Relaxed structures: Mg3TaN3

In Mg3TaN3, a fraction x of the Ta atoms was replaced by Nb. Every composition used one cell of 14 atoms with 2 of these sites, and the atoms and the lattice relaxed.

Mg3TaN3 (Cmcm), relaxed in PBEsol (VASP):
{"group": "Cmcm", "cell": {"a": 7.854, "b": 10.425, "c": 4.439}, "sites": [["Mg", "4c", 0, 0.1029, 0.75], ["Mg", "8g", 0.2247, 0.403, 0.75], ["N", "4c", 0, 0.1196, 0.25], ["N", "8g", 0.2162, 0.3934, 0.25], ["Ta", "4c", 0, 0.3073, 0.25]]}

Mg3TaN3 (Cmcm), relaxed in LDA+SOC (our DFT code):
{"group": "Cmcm", "cell": {"a": 7.774, "b": 10.349, "c": 4.381}, "sites": [["Mg", "4c", 0, 0.1023, 0.75], ["Mg", "8g", 0.2251, 0.4034, 0.75], ["N", "4c", 0, 0.1194, 0.25], ["N", "8g", 0.2164, 0.3936, 0.25], ["Ta", "4c", 0, 0.3071, 0.25]]}

Mg6TaNbN6 (Amm2), relaxed in LDA+SOC (our DFT code):
{"group": "Amm2", "cell": {"a": 4.383, "b": 7.767, "c": 10.359}, "sites": [["Mg", "2a", 0, 0, 0.8975], ["Mg", "2b", 0.5, 0, 0.1024], ["Mg", "4d", 0, 0.2253, 0.5967], ["Mg", "4e", 0.5, 0.2248, 0.4036], ["N", "2a", 0, 0, 0.1191], ["N", "2b", 0.5, 0, 0.8804], ["N", "4d", 0, 0.2162, 0.3938], ["N", "4e", 0.5, 0.2165, 0.6063], ["Nb", "2a", 0, 0, 0.3072], ["Ta", "2b", 0.5, 0, 0.6928]]}

Mg6TaNbN6 (Amm2), relaxed in r2SCAN (our DFT code):
{"group": "Amm2", "cell": {"a": 4.428, "b": 7.808, "c": 10.615}, "sites": [["Mg", "2a", 0, 0, 0.8959], ["Mg", "2b", 0.5, 0, 0.104], ["Mg", "4d", 0, 0.226, 0.5943], ["Mg", "4e", 0.5, 0.2255, 0.406], ["N", "2a", 0, 0, 0.1209], ["N", "2b", 0.5, 0, 0.8783], ["N", "4d", 0, 0.2143, 0.395], ["N", "4e", 0.5, 0.2145, 0.6052], ["Nb", "2a", 0, 0, 0.3072], ["Ta", "2b", 0.5, 0, 0.6927]]}

Mg3NbN3 (Cmcm), relaxed in LDA+SOC (our DFT code):
{"group": "Cmcm", "cell": {"a": 7.763, "b": 10.365, "c": 4.386}, "sites": [["Mg", "4c", 0, 0.1026, 0.75], ["Mg", "8g", 0.225, 0.4034, 0.75], ["N", "4c", 0, 0.1192, 0.25], ["N", "8g", 0.2163, 0.3939, 0.25], ["Nb", "4c", 0, 0.3074, 0.25]]}
